Relaxed structures: amorphous SiO2/HfO2 with an oxide layer of 50% Bi and 50% Ta

Each slab has the added oxide between SiO2 below and HfO2 above. Learned potentials melted, quenched and relaxed it. DFT then relaxed only its middle, for up to 12 steps.

A slab (Bi4Hf24O112Si24Ta4), relaxed in r2SCAN:
168
Lattice="10.5 0 0 0 10.5 0 0 0 30" pbc="T T F"
O 0.204 5.249 5.488
O 2.096 7.242 5.622
O 9.776 2.42 5.743
O 10 7.893 5.844
O 7.37 8.236 5.827
O 7.091 1.838 5.889
O 4.869 7.239 5.957
O 8.949 10.359 5.952
Si 0.604 6.722 6.109
Si 10.411 3.842 6.325
Si 8.625 1.405 6.375
Si 8.78 8.806 6.425
O 4.255 3.054 6.493
Si 3.409 7.758 6.466
O 3.461 9.398 6.491
Si 6.324 7.329 6.679
Si 5.748 2.313 6.776
O 1.421 3.504 6.908
O 7.015 5.874 6.868
O 9.135 4.276 7.238
O 5.224 0.851 7.297
Si 2.862 2.906 7.415
Si 3.783 0.12 7.522
O 2.651 1.291 7.484
O 6.499 3.457 7.648
Si 7.624 4.631 7.692
O 0.657 6.54 7.726
O 3.221 7.095 7.944
O 8.755 1.414 8.018
O 6.136 8.044 8.143
O 8.639 8.682 8.074
Si 1.826 6.92 8.768
O 3.176 3.6 8.873
Si 7.291 8.768 9.033
O 3.758 9.966 8.983
O 7.843 4.937 9.256
O 7.026 10.352 9.281
Si 8.069 1.073 9.443
O 1.711 8.363 9.543
O 1.8 5.618 9.797
O 7.439 2.418 10.087
Si 2.393 4.127 10.193
Si 2.783 9.47 10.177
O 9.226 0.559 10.426
O 7.712 8.05 10.37
Si 7.749 3.955 10.558
O 1.426 2.886 10.74
O 2.266 0.35 10.908
Bi 9.602 7.006 10.953
O 3.628 8.665 11.274
O 3.426 4.36 11.398
O 10.435 8.887 11.437
O 9.066 4.114 11.471
O 6.493 4.467 11.48
Si 1.59 1.573 11.739
Si 9.651 10.219 11.738
O 0.221 0.861 12.34
O 4.553 6.476 12.387
O 5.977 8.768 12.383
Si 4.524 8.082 12.461
O 8.355 7.183 12.573
O 0.45 6.554 12.735
O 8.343 9.917 12.726
Si 3.8 5.099 12.765
Si 7.496 8.488 12.921
O 2.223 2.244 13.112
Si 6.522 4.221 13.076
Bi 9.372 2.806 13.303
O 7.156 2.784 13.423
O 4.939 4.196 13.558
O 2.618 5.238 13.837
O 3.824 8.395 13.898
O 7.284 5.315 13.98
Ta 0.804 5.801 14.301
O 10.411 4.198 14.506
O 7.178 8.034 14.486
O 3.461 0.747 14.666
Si 2.322 1.944 14.748
Si 7.747 6.562 14.948
Bi 6.738 0.919 15.139
O 0.869 1.464 15.231
O 9.375 6.699 15.194
O 8.718 1.774 15.277
O 10.196 9.637 15.265
Ta 3.64 9.539 15.38
O 1.337 6.791 15.84
O 2.912 2.968 15.91
Bi 4.889 4.253 16.161
Ta 9.921 0.689 16.341
O 7.03 6.132 16.338
O 5.139 9.699 16.337
O 6.252 2.624 16.399
Hf 10.379 8.08 16.438
O 2.158 9.264 16.434
O 7.888 10.098 16.38
O 0.446 1.773 17.777
O 8.792 7.802 17.847
O 0.003 9.857 17.793
O 8.6 1.165 18.016
O 3.378 4.648 18.024
O 8.518 4.393 18.183
O 5.977 4.471 18.151
O 0.924 4.61 18.248
O 3.335 7.698 18.249
O 2.971 0.853 18.251
Hf 2.114 2.786 18.288
Hf 7.421 6.194 18.337
O 0.884 7.624 18.299
O 6.24 7.96 18.302
Hf 7.287 9.739 18.284
O 6.062 0.912 18.374
Hf 7.312 2.719 18.474
Hf 2.133 9.498 18.482
Ta 2.183 6.13 18.729
Hf 10.001 1 19.563
Hf 4.596 0.863 19.72
O 3.608 2.735 19.74
Hf 9.931 4.415 19.68
Hf 4.833 7.926 19.735
Hf 9.883 8.059 19.69
Hf 4.749 4.427 19.762
O 8.718 9.723 19.777
O 8.9 6.254 19.864
O 3.577 9.582 19.925
O 8.84 2.658 19.974
O 0.933 2.659 20.069
O 3.516 6.097 20.116
O 6.114 6.145 20.112
O 0.856 9.711 20.137
O 6.126 2.793 20.156
O 0.939 6.134 20.216
O 6.037 9.657 20.178
O 4.968 0.932 21.818
O 10.22 0.933 21.817
O 4.968 4.433 21.82
O 10.219 4.431 21.815
O 4.969 7.931 21.816
O 10.218 7.938 21.816
O 2.248 0.936 22.012
O 7.497 0.93 22.017
O 2.247 4.435 22.013
O 7.495 4.429 22.013
O 2.246 7.938 22.009
O 7.496 7.933 22.015
Hf 1.133 2.685 22.3
Hf 6.381 2.679 22.303
Hf 1.133 6.187 22.297
Hf 6.383 6.181 22.302
Hf 1.13 9.687 22.298
Hf 6.382 9.682 22.303
Hf 3.716 0.933 23.403
Hf 8.97 0.931 23.405
Hf 3.719 4.434 23.405
Hf 8.97 4.431 23.4
Hf 3.716 7.935 23.4
Hf 8.969 7.934 23.403
O 2.571 2.686 23.829
O 5.013 2.682 23.777
O 7.822 2.682 23.83
O 10.264 2.685 23.773
O 2.573 6.187 23.824
O 5.015 6.186 23.776
O 7.824 6.181 23.825
O 10.265 6.186 23.77
O 2.566 9.686 23.828
O 5.007 9.682 23.77
O 7.818 9.682 23.836
O 10.26 9.687 23.772

A slab (Bi4Hf24O112Si24Ta4), relaxed in r2SCAN:
168
Lattice="10.5 0 0 0 10.5 0 0 0 30" pbc="T T F"
O 7.592 0.254 5.415
O 5.003 0.852 5.406
O 8.409 8.034 5.421
O 10.147 10.115 5.641
O 2.281 0.068 5.692
O 7.334 5.437 5.793
O 4.732 4.597 5.856
Si 8.635 9.6 5.943
O 6.743 2.852 5.961
Si 6.46 1.243 6.076
O 2.041 4.934 6.129
Si 3.574 0.929 6.204
O 3.147 2.494 6.159
O 9.927 5.965 6.226
Si 8.407 6.592 6.251
Si 6.264 4.363 6.411
Si 3.355 4.049 6.544
Si 0.918 10.482 6.59
Si 0.693 5.272 6.997
O 0.814 1.424 7.312
O 8.428 9.501 7.552
O 3.861 0.274 7.68
O 6.341 0.931 7.668
O 0.218 3.897 7.662
O 7.872 6.981 7.743
O 0.94 9.397 7.794
O 5.873 8.886 7.859
O 6.105 4.55 8.043
O 3.555 4.084 8.17
O 1.153 6.205 8.225
Si 7.405 8.448 8.248
Si 5.293 10.36 8.321
Si 0.314 2.493 8.403
O 9.287 2.164 8.796
Si 4.897 4.13 9.083
Si 0.48 9.386 9.34
O 10.461 7.913 9.738
O 1.218 2.4 9.769
Si 0.795 6.528 9.754
O 9.786 10.359 9.826
O 5.427 2.835 9.939
O 7.528 8.529 9.858
O 5.075 10.405 9.889
Si 9.03 1.25 10.1
O 1.841 9.821 10.109
O 4.664 5.297 10.159
O 7.466 1.223 10.419
O 10.434 5.389 10.563
O 2.148 6.763 10.608
Si 6.412 2.261 11.091
O 9.724 1.955 11.393
Si 0.827 2.215 11.357
Si 7.265 8.23 11.427
Si 5.114 10.364 11.48
O 6.774 6.735 11.687
Si 2.119 10 11.683
O 7.114 3.4 12.003
O 6.088 9.217 12.002
O 1.526 0.956 12.098
O 5.521 1.322 12.069
O 1.139 3.594 12.141
Si 0.186 4.931 12.116
O 3.671 10.065 12.086
Bi 5.14 5.526 12.178
Si 2.167 7.121 12.203
O 8.566 8.681 12.303
O 1.619 8.643 12.391
O 3.653 6.951 12.761
O 9.327 4.561 12.894
O 1.038 6.105 12.869
Si 7.915 3.892 13.376
Si 8.867 8.681 13.901
O 6.946 5.046 14.002
O 10.411 9.138 14.156
O 8.617 7.167 14.434
O 8.117 2.746 14.5
O 7.945 9.596 14.849
Bi 4.726 9.838 14.949
O 2.894 8.944 15.238
Ta 7.468 6.182 15.581
Ta 1.017 9.239 15.67
Bi 0.895 4.646 15.826
O 1.762 0.599 15.86
O 2.539 3.316 15.941
O 8.516 4.861 16.183
O 5.706 6.311 16.304
O 0.836 7.51 16.306
O 4.482 0.966 16.353
Hf 8.241 2.742 16.508
O 10.233 3.114 16.743
O 5.814 9.203 16.662
O 10.124 10.122 16.747
Ta 2.739 1.738 16.91
Hf 8.079 9.597 16.883
O 7.409 0.941 16.95
O 7.768 7.524 17.043
O 6.612 3.564 17.451
O 1.304 5.064 17.836
Hf 5.803 7.374 18.029
Hf 5.248 0.115 18.26
O 1.342 1.85 18.397
O 3.861 2.789 18.357
Bi 0.307 7.124 18.414
O 3.281 0.442 18.527
O 4.304 8.606 18.615
O 9.234 1.946 18.741
O 9.312 5.094 18.72
O 1.395 9.088 18.656
O 9.238 9.098 18.716
O 4.768 5.466 18.814
Hf 0.171 3.596 18.897
Ta 5.46 3.643 18.91
Hf 0.125 0.146 19.003
O 6.749 9.435 18.95
O 6.169 1.643 19.392
O 7.012 6.941 19.673
O 1.857 6.932 19.913
Hf 2.951 8.937 20.084
Hf 2.848 1.808 20.155
O 1.764 3.732 20.167
O 6.922 3.887 20.224
Hf 7.985 2.026 20.297
Hf 8.238 5.444 20.283
Hf 3.15 5.466 20.256
Hf 8.088 8.717 20.276
O 1.455 0.325 20.522
O 4.185 0.104 20.72
O 9.077 0.167 20.663
O 4.281 3.587 20.703
O 9.432 3.572 20.74
O 9.36 7.158 20.75
O 4.132 7.186 20.81
O 2.986 1.891 22.358
O 8.235 1.895 22.369
O 2.984 5.395 22.362
O 8.231 5.397 22.375
O 2.982 8.886 22.358
O 8.229 8.89 22.371
O 0.262 1.892 22.563
O 5.515 1.89 22.559
O 0.26 5.392 22.563
O 5.514 5.391 22.556
O 0.258 8.888 22.567
O 5.511 8.888 22.564
Hf 4.402 0.139 22.841
Hf 4.4 3.64 22.841
Hf 4.397 7.139 22.844
Hf 9.65 0.14 22.853
Hf 9.648 3.641 22.856
Hf 9.644 7.14 22.857
Hf 1.74 1.889 23.946
Hf 1.734 5.389 23.949
Hf 1.738 8.886 23.948
Hf 6.985 1.889 23.953
Hf 6.979 5.39 23.956
Hf 6.983 8.888 23.956
O 3.033 0.137 24.312
O 8.28 0.142 24.324
O 3.033 3.636 24.315
O 8.279 3.637 24.33
O 3.033 7.142 24.322
O 8.28 7.144 24.336
O 0.593 0.14 24.375
O 5.838 0.141 24.375
O 0.592 3.642 24.377
O 5.836 3.642 24.372
O 0.591 7.137 24.38
O 5.836 7.136 24.375

A slab (Bi4Hf24O112Si24Ta4), relaxed in r2SCAN:
168
Lattice="10.5 0 0 0 10.5 0 0 0 30" pbc="T T F"
O 1.678 7.81 5.296
O 2.26 10.498 5.529
O 1.025 2.388 5.739
O 1.518 5.007 5.794
O 9.948 6.637 5.761
O 4.038 8.484 5.948
O 7.526 5.428 6.067
Si 1.042 6.544 6.077
Si 2.509 8.99 6.054
Si 2.102 1.363 6.404
O 3.497 2.172 6.394
O 5.216 6.1 6.429
O 5.747 3.474 6.469
Si 0.705 3.779 6.513
O 9.637 4.157 6.487
O 5.687 0.768 6.554
Si 9.001 5.64 6.615
Si 6.244 4.941 6.915
Si 4.978 2.168 7.008
Si 4.938 7.596 6.957
O 6.199 8.6 7.229
O 2.074 9.091 7.607
O 1.365 6.654 7.677
Si 6.011 10.142 7.695
O 1.629 1.094 7.952
O 0.963 3.523 8.116
O 8.922 6.267 8.107
O 4.189 7.248 8.325
O 7.383 0.137 8.363
O 9.574 1.588 8.412
O 6.573 4.87 8.521
Si 1.471 7.997 8.602
O 4.911 2.234 8.651
O 4.709 10.22 8.721
Si 0.591 2.062 8.756
O 10.448 8.305 9.029
Si 8.236 1.189 9.231
Si 9.45 7.062 9.411
O 7.449 2.568 9.479
Si 4.617 1.014 9.711
Si 6.938 4.039 9.904
Si 3.931 7.385 9.905
O 2.367 7.863 9.943
O 0.826 2.093 10.332
O 8.204 7.606 10.319
O 3.176 0.928 10.449
O 10.29 6.046 10.389
O 8.668 0.414 10.567
O 3.047 3.506 10.63
O 3.979 5.956 10.603
O 8.156 4.655 10.78
O 4.822 8.424 10.757
O 5.675 1.145 10.92
O 5.652 4.027 10.911
Si 2.285 2.15 10.997
Si 4.148 4.519 11.295
O 0.556 9.737 11.288
Si 9.484 5.209 11.557
Si 9.602 10.235 11.672
Si 8.059 7.676 11.958
O 10.369 4.225 12.421
Si 5.251 8.484 12.354
O 8.731 9.075 12.423
Si 6.016 0.98 12.505
O 6.535 7.466 12.452
O 1.982 2.056 12.61
O 8.925 6.422 12.582
Bi 1.795 8.418 12.604
O 5.928 9.896 12.75
O 9.96 0.936 12.78
O 7.468 1.617 12.846
O 3.729 4.561 12.848
O 3.939 8.206 13.227
Si 0.941 1.101 13.535
O 4.923 1.671 13.496
Bi 1.839 4.113 13.833
O 1.674 10.216 13.877
Ta 8.699 1.922 14.331
O 1.067 7.43 14.461
O 0.386 2.225 14.562
O 3.073 2.986 15.129
O 9.006 0.405 15.174
O 6.902 2.185 15.314
Ta 4.808 2.375 15.285
Bi 9.74 6.294 15.269
O 8.812 3.618 15.372
O 8.726 8.01 15.443
O 5.456 4.119 15.903
Bi 2.059 8.394 16.141
Ta 7.234 3.846 16.498
O 0.618 9.692 16.643
Hf 9.129 9.449 16.728
O 4.561 1.281 16.758
O 7.893 5.595 16.877
O 0.771 6.703 16.996
O 7.659 0.114 17.245
O 7.019 2.904 18.118
O 9.024 7.991 18.296
O 2.466 2.356 18.627
O 9.725 2.407 18.633
O 2.713 7.596 18.577
O 6 7.715 18.622
O 2.54 10.316 18.627
Hf 4.156 1.067 18.742
O 2.617 5.139 18.692
O 5.992 5.198 18.729
O 9.718 10.4 18.746
O 9.781 5.375 18.82
Hf 7.742 6.473 18.843
Hf 7.956 1.11 18.874
Ta 1.022 6.275 18.878
O 5.998 0.296 19.074
Hf 0.851 1.183 19.095
Hf 4.395 6.457 19.141
O 4.541 2.648 19.996
O 0.728 7.761 20.076
Hf 2.648 3.696 20.174
Hf 6.241 3.767 20.164
Hf 9.619 3.758 20.174
Hf 9.469 8.943 20.153
Hf 2.593 9.008 20.176
Hf 6.079 9.09 20.183
O 7.871 2.609 20.48
O 7.879 5.147 20.541
O 7.783 7.818 20.47
O 4.346 7.854 20.547
O 0.865 2.582 20.559
O 0.979 5.103 20.603
O 7.918 10.335 20.605
O 4.168 10.358 20.616
O 4.32 5.103 20.679
O 0.894 10.306 20.655
O 2.605 3.951 22.303
O 6.107 3.951 22.305
O 9.607 3.952 22.307
O 2.607 9.201 22.292
O 6.104 9.203 22.293
O 9.607 9.206 22.291
O 2.606 1.227 22.487
O 6.106 1.228 22.491
O 9.606 1.232 22.488
O 2.607 6.475 22.498
O 6.107 6.475 22.497
O 9.607 6.478 22.487
Hf 0.855 0.113 22.774
Hf 4.355 0.111 22.773
Hf 7.856 0.114 22.773
Hf 0.855 5.36 22.787
Hf 4.356 5.361 22.788
Hf 7.857 5.36 22.789
Hf 2.606 2.693 23.883
Hf 6.106 2.693 23.885
Hf 9.606 2.694 23.887
Hf 2.607 7.949 23.88
Hf 6.107 7.95 23.879
Hf 9.607 7.948 23.874
O 0.855 9.239 24.245
O 4.354 9.24 24.246
O 7.853 9.239 24.242
O 0.856 1.544 24.305
O 4.354 1.544 24.303
O 7.856 1.544 24.307
O 0.857 3.986 24.259
O 4.355 3.986 24.258
O 7.855 3.986 24.261
O 0.852 6.799 24.309
O 4.357 6.8 24.312
O 7.86 6.8 24.309

A slab (Bi4Hf24O112Si24Ta4), relaxed in r2SCAN:
168
Lattice="10.5 0 0 0 10.5 0 0 0 30" pbc="T T F"
O 0.426 2.668 5.315
O 3.056 2.138 5.437
O 5.72 2.302 5.38
O 8.345 2.953 5.467
O 6.562 4.777 5.945
Si 6.883 3.196 6.075
Si 4.426 1.811 6.228
Si 9.728 3.36 6.175
Si 1.737 2.535 6.27
O 10.031 4.957 6.3
O 4.343 6.039 6.27
O 3.531 8.483 6.348
O 1.696 6.511 6.449
O 4.562 0.267 6.604
Si 3.181 6.99 6.85
O 1.871 3.975 7.039
Si 5.746 5.693 6.994
Si 0.891 5.282 7.14
O 1.403 1.349 7.347
O 6.633 6.939 7.482
Si 4.098 9.515 7.471
O 4.299 2.592 7.651
O 6.863 2.815 7.67
O 9.836 2.84 7.73
O 9.449 0.381 8.204
Si 0.095 1.511 8.302
O 5.412 4.876 8.355
O 5.341 8.984 8.36
Si 5.512 3.273 8.47
O 3.284 7.019 8.484
O 7.892 8.933 8.532
O 2.936 9.624 8.622
O 0.522 5.616 8.679
Si 6.588 8.017 8.686
Si 8.366 10.288 9.241
O 6.998 0.654 9.493
Si 2.693 8.218 9.47
O 0.572 1.443 9.789
O 1.117 7.921 9.759
O 5.761 2.901 10.023
Si 0.329 6.504 10.016
O 6.639 7.408 10.16
O 9.252 6.698 10.311
Si 6.462 1.593 10.694
O 9.024 10.209 10.753
O 3.471 8.222 10.895
O 1.773 3.28 10.997
Si 7.824 6.756 11.101
Si 1.219 1.795 11.181
O 1.036 5.764 11.279
O 2.455 0.796 11.497
O 5.227 0.999 11.543
O 3.641 5.146 11.464
O 7.216 5.321 11.507
O 7.755 1.8 11.682
Si 2.134 4.672 11.747
Si 8.991 0.751 12.007
O 10.446 1.545 12.209
Si 3.843 0.823 12.345
O 8.031 7.702 12.39
Si 3.788 8.257 12.478
Bi 5.436 5.147 12.638
O 5.065 7.319 12.903
O 4.036 9.82 12.933
O 1.939 4.234 13.313
O 3.629 2.067 13.384
O 2.505 7.801 13.402
O 8.783 0.044 13.462
Si 2.881 3.27 14.228
Bi 7.22 8.124 14.2
O 4.024 4.258 14.832
Si 2.174 8.481 14.846
O 6.915 6.074 14.884
O 0.94 9.516 14.869
Bi 10.025 0.794 15.03
O 9.179 7.801 14.968
O 1.924 2.592 15.338
O 5.504 1.141 15.441
O 3.601 8.989 15.438
O 6.625 3.638 15.77
O 1.561 7.369 15.917
O 8.234 1.496 16.02
Si 7.184 5.117 16.181
Bi 3.87 5.878 16.235
Ta 10.271 8.182 16.355
Ta 4.475 10.436 16.425
Ta 6.73 2.085 16.845
O 9.674 9.951 16.815
O 8.62 4.955 16.899
O 2.663 0.46 17.032
O 5.809 9.344 17.114
O 5.926 5.57 17.219
Hf 1.826 2.561 17.332
O 2.677 4.51 17.272
O 9.477 7.252 17.682
O 5.223 1.218 17.851
O 6.88 3.421 18.5
O 7.69 1.053 18.568
O 0.553 1.27 18.568
O 3.048 2.087 18.725
O 0.662 3.802 18.657
Hf 9.558 5.398 18.714
O 4.111 6.472 18.738
O 0.897 6.347 18.847
O 0.716 9.178 18.838
O 7.753 9.014 18.971
O 4.05 9.502 18.979
Hf 6.076 10.2 19.04
Hf 9.4 10.322 19.024
Hf 2.266 0.011 19.132
Ta 5.814 5.231 19.227
O 7.628 5.948 19.189
O 4.272 4.076 19.334
Hf 2.454 5.172 19.295
Hf 0.499 2.53 20.345
Hf 7.561 2.519 20.252
O 5.783 1.354 20.418
Hf 4.034 2.42 20.445
Hf 7.74 7.622 20.427
Hf 0.708 7.761 20.368
Hf 4.091 7.894 20.355
O 9.336 1.301 20.477
O 9.298 3.863 20.509
O 9.523 6.615 20.504
O 5.786 6.641 20.585
O 2.489 6.641 20.735
O 2.257 1.25 20.775
O 2.227 3.862 20.842
O 2.364 9.144 20.811
O 5.889 9.112 20.798
O 9.467 9.138 20.787
O 6.156 4.001 20.852
O 0.627 2.773 22.481
O 4.13 2.773 22.477
O 7.637 2.77 22.481
O 0.627 8.024 22.47
O 4.128 8.025 22.471
O 7.632 8.02 22.473
O 7.63 0.048 22.662
O 0.627 0.051 22.664
O 4.131 0.051 22.666
O 0.625 5.298 22.672
O 4.127 5.297 22.674
O 7.63 5.297 22.673
Hf 2.375 4.183 22.963
Hf 5.878 4.185 22.964
Hf 9.377 4.18 22.967
Hf 2.377 9.437 22.951
Hf 5.879 9.434 22.954
Hf 9.378 9.43 22.95
Hf 0.627 1.516 24.06
Hf 4.13 1.52 24.059
Hf 7.631 1.513 24.06
Hf 0.626 6.772 24.056
Hf 4.125 6.773 24.057
Hf 7.628 6.77 24.059
O 2.379 2.81 24.434
O 5.877 2.811 24.434
O 9.379 2.808 24.442
O 2.374 8.064 24.423
O 5.874 8.065 24.429
O 9.378 8.062 24.428
O 2.378 0.369 24.479
O 5.882 0.369 24.483
O 9.376 0.364 24.48
O 2.375 5.623 24.487
O 5.877 5.625 24.486
O 9.375 5.621 24.49

A slab (Bi4Hf24O112Si24Ta4), relaxed in r2SCAN:
168
Lattice="10.5 0 0 0 10.5 0 0 0 30" pbc="T T F"
O 8.34 2.939 5.261
O 9.342 5.638 5.501
O 2.795 9.296 5.691
O 4.373 0.968 5.849
O 0.24 7.899 5.825
O 0.444 3.66 5.859
Si 9.357 4.074 5.947
O 2.63 5.498 5.966
O 7.881 7.636 6.222
O 5.598 9.187 6.271
O 5.832 3.13 6.39
Si 9.432 7.019 6.368
Si 4.148 9.952 6.397
O 2.979 3.093 6.466
Si 1.805 4.212 6.591
O 5.072 6.774 6.559
Si 1.552 8.604 6.564
Si 4.413 2.364 6.698
Si 7.42 2.819 6.67
Si 6.339 7.835 6.836
Si 3.541 6.37 7.014
O 8.438 3.956 7.345
O 2.469 7.542 7.429
O 0.802 9.751 7.428
O 7.462 1.465 7.603
O 9.897 6.681 7.909
O 1.189 4.68 8.048
O 3.784 10.035 7.989
O 4.423 2.023 8.286
O 3.766 5.393 8.289
O 6.7 7.83 8.413
Si 0.62 0.262 8.667
O 9.77 1.144 8.653
O 1.883 1.278 8.668
Si 3.447 0.871 8.851
Si 0.252 5.694 8.909
Si 8.202 1.289 9.057
O 7.535 10.354 9.507
Si 7.239 8.747 9.638
O 1.296 6.627 9.744
O 5.598 4.262 9.794
Si 4.135 4.957 9.795
O 7.755 2.503 10.031
O 0.751 9.918 10.042
O 9.907 4.988 10.094
O 8.644 8.197 10.243
O 3.822 0.633 10.393
O 3.11 3.92 10.562
O 3.874 6.363 10.6
Si 6.77 3.636 10.732
O 6.028 8.429 10.664
Si 2.321 6.703 10.986
O 7.601 4.938 11.167
Si 9.155 5.188 11.541
O 2.212 8.2 11.53
Si 1.202 9.45 11.522
Si 8.971 8.229 11.845
Si 3.717 0.416 11.992
O 6.157 2.918 12.038
Si 2.651 4.175 12.141
O 1.925 5.636 12.152
O 9.294 6.682 12.191
Si 6.039 8.738 12.23
O 2.132 0.056 12.272
O 10.279 9.125 12.25
O 4.949 9.936 12.4
O 7.661 8.914 12.562
O 1.679 3.049 12.713
O 9.559 4.132 12.673
O 4.015 1.693 12.897
O 4.029 4.23 13.03
Si 5.009 2.933 13.187
O 5.505 7.717 13.367
Bi 10.386 2.439 13.478
O 5.651 2.809 14.647
O 3.337 9.264 14.85
Ta 5.16 8.71 14.991
O 6.046 10.305 14.973
O 0.153 3.088 15.463
O 0.789 0.041 15.909
Hf 6.303 1.528 16.069
O 8.27 1.619 16.119
O 6.373 7.668 16.057
Hf 2.587 9.971 16.568
O 3.826 5.587 16.725
O 3.747 1.153 16.763
O 8.482 9.071 16.774
Hf 9.626 0.246 16.903
Bi 3.161 3.352 16.922
O 9.009 5.076 16.85
O 4.445 8.773 16.986
Ta 10.019 3.453 17.215
O 1.991 7.991 17.177
O 5.597 2.844 17.549
Bi 9.991 7.408 17.581
O 6.141 0.224 17.669
Ta 3.587 7.108 17.68
O 1.108 4.12 17.809
Bi 7.007 4.992 17.791
Hf 6.723 8.707 17.757
O 10.178 1.73 18.12
O 10.447 9.487 18.42
O 7.993 7.099 18.546
O 5.337 7.161 18.642
O 8.354 3.488 18.683
O 2.896 10.25 18.764
Hf 4.865 1.282 18.891
O 3.312 2.783 19.002
O 2.977 6.516 19.409
O 8.008 9.848 19.371
O 10.34 6.631 19.678
O 5.061 9.983 19.97
O 6.676 5.286 20.079
O 6.41 1.714 20.273
Hf 10.166 10.043 20.273
O 1.271 0.929 20.626
Hf 7.984 2.949 20.579
Hf 5.029 6.522 20.561
Hf 8.329 6.612 20.558
Ta 2.94 9.938 20.588
Hf 2.209 2.766 20.695
O 1.347 8.789 20.679
O 1.311 4.516 20.845
Hf 1.524 6.45 20.766
O 6.601 7.917 20.935
Hf 6.837 9.969 20.866
O 3.729 1.27 21.116
O 9.051 1.287 21.09
O 8.955 4.747 21.194
O 4.062 4.91 21.232
O 3.814 8.222 21.211
O 9.215 8.43 21.215
O 2.587 3.039 22.784
O 7.839 3.039 22.774
O 2.588 6.538 22.785
O 7.84 6.538 22.774
O 2.587 10.04 22.785
O 7.838 10.04 22.775
O 5.113 3.034 22.98
O 10.366 3.036 22.975
O 5.114 6.534 22.978
O 10.367 6.536 22.973
O 5.113 10.034 22.98
O 10.365 10.034 22.976
Hf 4 1.285 23.271
Hf 9.252 1.285 23.259
Hf 4 4.784 23.271
Hf 9.252 4.785 23.259
Hf 4.001 8.284 23.27
Hf 9.253 8.284 23.259
Hf 1.335 3.034 24.367
Hf 6.589 3.033 24.361
Hf 1.335 6.534 24.367
Hf 6.589 6.533 24.36
Hf 1.335 10.034 24.367
Hf 6.589 10.033 24.361
O 2.63 1.288 24.744
O 7.882 1.287 24.732
O 2.629 4.785 24.743
O 7.882 4.786 24.73
O 2.63 8.287 24.741
O 7.881 8.286 24.729
O 0.189 1.284 24.787
O 5.442 1.284 24.793
O 0.188 4.786 24.789
O 5.442 4.784 24.792
O 0.188 8.283 24.789
O 5.442 8.283 24.792
